Relaxed point defects in GaO3Zn3N (P3m1)

Each is one defect in a periodic cell, named by the atoms that it adds and removes. Nearby atoms may have rearranged, and its site needn't be the most stable one. Unless it was free, the lattice is the bulk crystal's, which may come from another functional.

Ga in place of one N atom (Ga10N8O27Zn27, charge -1, atomic moments summing to 0.8 μB), loosely relaxed in r2SCAN:
72
Lattice="9.6343 0 0 4.8171 8.3435 0 0 0 10.4616" pbc="T T T"
Ga 6.424 1.868 0.018
Ga 4.833 4.627 0.017
Ga 8.011 4.625 0.02
Ga 12.859 7.419 0.002
Ga 3.342 1.923 0.144
Ga 9.53 1.967 0.079
Ga 6.479 7.276 0.122
O 11.236 4.653 1.95
O 6.419 1.87 1.964
O 9.58 1.879 2.043
O 4.833 4.603 1.965
O 7.998 4.602 1.971
O 9.66 7.398 1.951
O 12.831 7.402 1.954
O 3.269 1.877 2.079
O 6.432 7.316 2.081
Zn 1.598 0.902 2.547
Zn 7.983 0.894 2.641
Zn 3.198 3.762 2.649
Zn 9.635 3.754 2.639
Zn 4.763 6.443 2.647
Zn 4.872 0.881 2.657
Zn 6.416 3.695 2.717
Zn 8.099 6.438 2.651
Zn 11.246 6.483 2.692
O 1.604 0.929 4.555
O 4.876 0.885 4.583
O 7.966 0.882 4.57
O 3.209 3.776 4.576
O 9.64 3.789 4.567
O 4.759 6.454 4.576
O 8.099 6.456 4.579
O 11.249 6.491 4.629
O 6.42 3.702 4.656
Zn 3.279 1.89 5.083
Zn 9.562 1.9 5.052
Zn 6.431 7.338 5.079
Zn 11.242 4.643 5.339
Zn 9.647 7.408 5.347
Zn 12.851 7.412 5.348
Zn 6.429 1.844 5.36
Zn 4.813 4.638 5.359
Zn 8.035 4.636 5.356
O 3.314 1.921 7.012
O 9.472 1.95 6.975
O 6.417 7.296 7.005
Zn 1.557 0.959 7.24
O 6.408 1.844 7.287
O 4.803 4.647 7.288
O 11.239 4.627 7.271
O 8.024 4.654 7.281
O 9.626 7.42 7.278
O 12.862 7.425 7.282
Zn 4.753 0.947 7.963
Zn 8.072 0.958 7.966
Zn 3.201 3.652 7.968
Zn 6.419 3.711 7.959
Zn 9.626 3.661 7.963
Zn 4.875 6.526 7.982
Zn 7.969 6.532 7.975
Zn 11.242 6.489 7.962
Ga 1.599 0.908 9.488
N 4.866 0.922 9.981
N 7.986 0.936 9.984
N 3.234 3.746 9.984
N 6.421 3.702 9.969
N 9.602 3.788 9.967
N 4.809 6.446 9.995
N 8.086 6.419 9.978
N 11.26 6.494 9.961
Ga 11.236 4.642 10.457
Ga 9.646 7.402 10.457

Ga in place of one Zn atom (Ga10N9O27Zn26, charge +1), loosely relaxed in r2SCAN:
72
Lattice="9.6343 0 0 4.8171 8.3435 0 0 0 10.4616" pbc="T T T"
Ga 6.425 1.854 0.001
Ga 4.821 4.634 0.001
Ga 8.03 4.639 0.003
Ga 11.241 4.64 0.003
Ga 9.639 7.417 0.005
Ga 12.847 7.417 0.005
O 3.199 1.847 1.927
O 9.643 1.847 1.926
O 6.42 1.85 1.946
O 4.813 4.635 1.946
O 8.028 4.635 1.948
O 11.237 4.631 1.947
O 6.421 7.428 1.927
O 9.629 7.417 1.949
O 12.846 7.416 1.949
Zn 1.603 0.925 2.643
Zn 4.812 0.926 2.638
Zn 8.028 0.926 2.637
Zn 3.208 3.705 2.638
Zn 6.419 3.706 2.636
Zn 9.631 3.705 2.638
Zn 4.816 6.489 2.638
Zn 8.024 6.489 2.638
Zn 11.237 6.488 2.637
O 1.609 0.93 4.592
O 4.813 0.933 4.587
O 8.038 0.933 4.586
O 3.213 3.705 4.587
O 6.425 3.711 4.579
O 9.638 3.705 4.587
O 4.826 6.497 4.587
O 8.026 6.497 4.588
O 11.243 6.493 4.581
Zn 3.219 1.86 5.259
Zn 6.427 1.862 5.262
Zn 9.634 1.86 5.255
Zn 4.823 4.638 5.262
Zn 8.029 4.637 5.261
Zn 11.244 4.645 5.269
Zn 6.427 7.416 5.26
Zn 9.642 7.418 5.268
Zn 12.846 7.419 5.268
O 3.127 1.808 7.25
O 9.716 1.807 7.248
O 6.421 1.858 7.213
O 4.818 4.634 7.213
O 8.024 4.635 7.213
O 11.237 4.631 7.216
O 9.628 7.419 7.217
O 12.848 7.419 7.216
O 6.42 7.514 7.25
Ga 1.604 0.928 7.914
Zn 4.839 0.915 7.939
Zn 8.002 0.915 7.939
Zn 3.209 3.737 7.939
Zn 6.419 3.708 7.946
Zn 9.629 3.734 7.94
Zn 4.792 6.474 7.94
Zn 8.049 6.474 7.94
Zn 11.238 6.489 7.941
N 1.608 0.929 9.846
N 4.818 0.927 9.939
N 8.033 0.927 9.938
N 3.211 3.711 9.939
N 6.428 3.708 9.949
N 9.637 3.711 9.939
N 4.818 6.491 9.939
N 8.032 6.495 9.939
N 11.243 6.492 9.947
Ga 3.226 1.864 10.454
Ga 9.623 1.864 10.453
Ga 6.423 7.403 10.453

N in place of one O atom (Ga19N20O56Zn57, charge -1), relaxed in r2SCAN:
152
Lattice="-3.2114 -5.5623 10.4616 -8.0286 -2.7812 -10.4616 1.6057 -13.9059 0" pbc="T T T"
N -6.42 -14.829 -8.5
O -6.423 -9.252 -8.525
O -8.033 -6.472 -8.521
O -6.397 -3.725 -8.524
Zn -4.875 -15.729 -7.828
Zn -6.42 -13.041 -7.824
Zn -8.024 -10.189 -7.834
Zn -6.427 -7.399 -7.841
Zn -8.029 -4.596 -7.843
O -8.054 -15.768 -5.852
O -4.792 -15.777 -5.851
O -3.207 -12.981 -5.891
O -8.03 -10.188 -5.887
O -4.813 -10.184 -5.877
O -6.419 -7.417 -5.893
O -8.032 -4.641 -5.892
O -4.811 -4.644 -5.886
O -6.418 -12.946 -5.848
Zn -8.029 -17.613 -5.195
Zn -6.421 -14.83 -5.23
Zn -3.203 -14.836 -5.194
Zn -8.03 -12.045 -5.19
Zn -4.805 -12.046 -5.19
Zn -6.427 -9.269 -5.19
Zn -3.205 -9.272 -5.181
Zn -8.027 -6.49 -5.204
Zn -4.815 -6.491 -5.195
Zn -6.426 -3.719 -5.195
O -6.422 -14.834 -3.26
O -1.607 -12.049 -3.255
O -9.636 -9.274 -3.259
O -8.025 -6.493 -3.261
O -8.027 -17.619 -3.249
O -4.82 -17.624 -3.243
O -3.204 -14.833 -3.244
O -8.033 -12.046 -3.239
O -4.808 -12.049 -3.24
O -6.42 -9.27 -3.245
O -3.205 -9.273 -3.238
O -4.813 -6.492 -3.249
O -3.211 -3.71 -3.246
Zn -6.43 -18.55 -2.527
Zn -8.027 -15.762 -2.539
Zn -4.819 -15.76 -2.542
Zn -9.642 -12.969 -2.527
Zn -6.42 -12.985 -2.542
Zn -3.205 -12.982 -2.526
Zn -8.032 -10.192 -2.526
Zn -4.815 -10.2 -2.525
Zn -1.595 -10.204 -2.517
Zn -9.642 -7.414 -2.539
Zn -6.425 -7.413 -2.529
Zn -3.212 -7.422 -2.521
Zn -4.821 -4.636 -2.531
Zn -1.602 -4.633 -2.528
Zn -3.204 -1.85 -2.531
N -9.633 -7.416 -0.555
N -9.635 -18.535 -0.548
N -6.433 -18.546 -0.518
N -8.033 -15.755 -0.528
N -4.826 -15.766 -0.526
N -1.612 -15.76 -0.523
N -9.638 -12.967 -0.518
N -6.423 -12.979 -0.528
N -3.212 -12.984 -0.519
N -0.005 -12.98 -0.549
N -8.026 -10.194 -0.522
N -4.809 -10.201 -0.517
N -1.597 -10.202 -0.512
N -6.42 -7.419 -0.524
N -3.208 -7.419 -0.514
N 0.001 -7.412 -0.518
N -4.822 -4.638 -0.521
N -1.606 -4.629 -0.519
Ga -8.043 -17.614 -0.005
Ga -4.828 -17.62 -0.013
Ga -9.634 -14.824 -0.016
Ga -6.429 -14.833 -0.016
Ga -3.22 -14.838 -0.014
Ga -0.007 -14.818 -0.003
Ga -4.815 -12.057 -0.013
Ga -1.595 -12.062 0.001
Ga -8.025 -12.046 -0.018
Ga -9.632 -9.253 -0.008
Ga -6.417 -9.272 -0.016
Ga -3.201 -9.277 -0.006
Ga 0.016 -9.273 0
Ga -8.04 -6.5 -0.007
Ga -4.817 -6.493 -0.013
Ga -1.602 -6.485 -0.012
Ga -3.216 -3.705 -0.014
Ga -0.002 -3.693 -0.01
Ga -9.635 -20.393 0.07
O -6.394 -20.413 1.938
O -8.025 -17.58 1.941
O -4.829 -17.624 1.938
O -6.424 -14.831 1.937
O -3.23 -14.842 1.938
O -0.029 -14.846 1.942
O -8.021 -12.054 1.935
O -4.821 -12.057 1.939
O -1.635 -12.067 1.945
O -6.408 -9.277 1.936
O -3.2 -9.276 1.944
O -0.001 -9.239 1.944
O -4.808 -6.494 1.937
O -1.606 -6.477 1.938
O -3.222 -3.71 1.937
Zn -6.454 -18.564 2.617
Zn -8.038 -15.753 2.637
Zn -4.829 -15.774 2.629
Zn -1.618 -15.756 2.632
Zn -6.422 -12.982 2.63
Zn -3.215 -12.99 2.638
Zn 0.06 -12.94 2.634
Zn -8.019 -10.196 2.626
Zn -4.807 -10.203 2.625
Zn -1.574 -10.215 2.62
Zn -6.417 -7.424 2.63
Zn -3.204 -7.422 2.621
Zn -4.827 -4.639 2.623
Zn -1.607 -4.623 2.623
O -3.213 -18.543 4.567
O -4.82 -15.763 4.575
O -1.616 -15.761 4.578
O -6.422 -12.983 4.577
O -3.223 -12.977 4.584
O -4.82 -10.2 4.573
O -1.606 -10.197 4.574
O -6.411 -7.422 4.576
O -3.21 -7.418 4.568
O -1.608 -4.634 4.568
Zn -4.817 -17.62 5.265
Zn -1.61 -17.614 5.262
Zn -3.217 -14.83 5.271
Zn -4.822 -12.051 5.276
Zn -1.611 -12.05 5.279
Zn -6.426 -9.272 5.269
Zn -3.21 -9.273 5.258
Zn -4.813 -6.486 5.262
Zn -1.606 -6.487 5.262
O -1.608 -17.614 7.195
O -3.217 -14.83 7.212
O -4.821 -12.051 7.221
O -1.614 -12.044 7.227
O -3.216 -9.265 7.207
O -4.815 -6.49 7.203
Zn -3.206 -18.538 7.931
Zn -1.607 -15.766 7.931
Zn -3.212 -12.983 7.939
Zn -3.213 -7.409 7.933
N -3.214 -7.405 9.941
